Relaxed surfaces of Pd7Mn (Fm-3m)

Miller indices refer to the conventional cell with roughly a = 7.8 Å. A slab's termination, or an adsorbate's site, needn't be the most stable one. Unless it was free, the lattice is the bulk crystal's, which may come from another functional.

A (111) slab (3 Mn and 21 Pd atoms, net moment 20.1 μB), relaxed in r2SCAN with the first 8 atoms held:
24
Lattice="5.527 0 0 -2.7635 4.7865 0 0 0 25.562" pbc="T T F"
Mn 0 0 11.653
Pd 2.764 0 11.653
Pd -1.382 2.393 11.653
Pd 1.382 2.393 11.653
Pd 0 1.596 13.909
Pd 2.764 1.596 13.909
Pd -1.382 3.989 13.909
Pd 1.382 3.989 13.909
Pd 0 1.6 7.143
Pd -1.378 3.986 7.143
Pd 1.378 3.986 7.143
Mn 2.764 1.596 7.194
Pd 1.38 0.797 9.405
Pd 4.147 0.797 9.405
Pd 0 3.191 9.399
Pd 2.764 3.193 9.405
Pd 1.382 0.798 16.146
Pd 4.145 0.798 16.146
Pd 2.764 3.191 16.146
Mn 0 3.191 16.206
Pd 0 0 18.409
Pd -1.374 2.398 18.388
Pd 1.374 2.398 18.388
Pd 0 4.777 18.388

A (100) slab (3 Mn and 21 Pd atoms, net moment 19.7 μB), relaxed in r2SCAN with the first 8 atoms held:
24
Lattice="5.527 0 0 0 5.527 0 0 0 24.0505" pbc="T T F"
Pd 1.382 1.382 11.048
Pd 4.145 1.382 11.048
Pd 1.382 4.145 11.048
Pd 4.145 4.145 11.048
Mn 0 0 13.002
Pd 2.764 0 13.002
Pd 0 2.764 13.002
Pd 2.764 2.764 13.002
Pd 1.393 1.393 7.191
Pd 4.134 1.393 7.191
Pd 1.393 4.134 7.191
Pd 4.134 4.134 7.191
Mn 2.764 2.764 9.05
Pd 0 0 9.1
Pd 2.764 0 9.11
Pd 0 2.764 9.11
Pd 1.377 1.377 14.951
Pd 4.15 1.377 14.951
Pd 1.377 4.15 14.951
Pd 4.15 4.15 14.951
Mn 2.764 2.764 16.813
Pd 0 0 16.894
Pd 2.764 0 16.897
Pd 0 2.764 16.897

A (331) slab (6 Mn and 42 Pd atoms, net moment 40.1 μB), relaxed in r2SCAN with the first 20 atoms held:
48
Lattice="5.527 0 0 2.7635 12.0459 0 0 0 25.0392" pbc="T T F"
Pd 1.382 2.853 10.726
Pd 4.145 2.853 10.726
Pd 2.764 8.876 10.726
Pd 5.527 8.876 10.726
Pd 2.764 5.072 11.623
Mn 5.527 5.072 11.623
Pd 4.145 11.095 11.623
Pd 6.909 11.095 11.623
Pd 2.764 1.268 12.52
Pd 5.527 1.268 12.52
Pd 4.145 7.291 12.52
Pd 6.909 7.291 12.52
Pd 1.382 3.487 13.416
Pd 4.145 3.487 13.416
Mn 2.764 9.51 13.416
Pd 5.527 9.51 13.416
Pd 2.764 5.706 14.313
Pd 5.527 5.706 14.313
Pd 4.145 11.729 14.313
Pd 6.909 11.729 14.313
Pd 2.764 0.071 7.297
Pd 5.527 0.078 7.26
Pd 1.388 2.269 8.083
Pd 4.139 2.269 8.083
Pd 5.527 8.238 8.111
Mn 2.764 8.264 8.178
Pd 2.764 4.453 8.926
Pd 5.527 4.46 8.946
Pd 4.141 10.428 8.886
Pd 6.913 10.428 8.886
Mn 2.764 0.66 9.817
Pd 4.142 6.63 9.782
Pd 6.912 6.63 9.782
Pd 5.527 0.618 9.863
Mn 2.764 1.918 15.247
Pd 5.527 1.957 15.244
Pd 4.144 7.936 15.177
Pd 6.91 7.936 15.177
Pd 1.387 4.119 16.122
Pd 4.14 4.119 16.122
Pd 2.764 10.143 16.094
Pd 5.527 10.154 16.147
Pd 1.396 0.345 16.896
Pd 4.131 0.345 16.896
Pd 2.764 6.276 16.973
Mn 5.527 6.338 16.951
Pd 4.156 8.455 17.789
Pd 6.898 8.455 17.789

A (110) slab (4 Mn and 28 Pd atoms, net moment 27 μB), relaxed in r2SCAN with the first 16 atoms held:
32
Lattice="5.527 0 0 0 7.8164 0 0 0 23.9523" pbc="T T F"
Pd 1.382 1.954 9.904
Pd 4.145 1.954 9.904
Pd 1.382 5.862 9.904
Pd 4.145 5.862 9.904
Pd 0 0 11.285
Mn 2.764 0 11.285
Pd 0 3.908 11.285
Pd 2.764 3.908 11.285
Pd 1.382 1.954 12.667
Pd 4.145 1.954 12.667
Pd 1.382 5.862 12.667
Pd 4.145 5.862 12.667
Pd 0 0 14.049
Pd 2.764 0 14.049
Mn 0 3.908 14.049
Pd 2.764 3.908 14.049
Pd 1.366 1.987 7.227
Pd 4.161 1.987 7.227
Pd 1.366 5.829 7.227
Pd 4.161 5.829 7.227
Pd 0 0 8.479
Pd 2.764 0 8.532
Mn 0 3.908 8.468
Pd 2.764 3.908 8.505
Pd 1.387 1.933 15.477
Pd 4.14 1.933 15.477
Pd 1.387 5.884 15.477
Pd 4.14 5.884 15.477
Pd 0 0 16.749
Mn 2.764 0 16.681
Pd 0 3.908 16.663
Pd 2.764 3.908 16.719
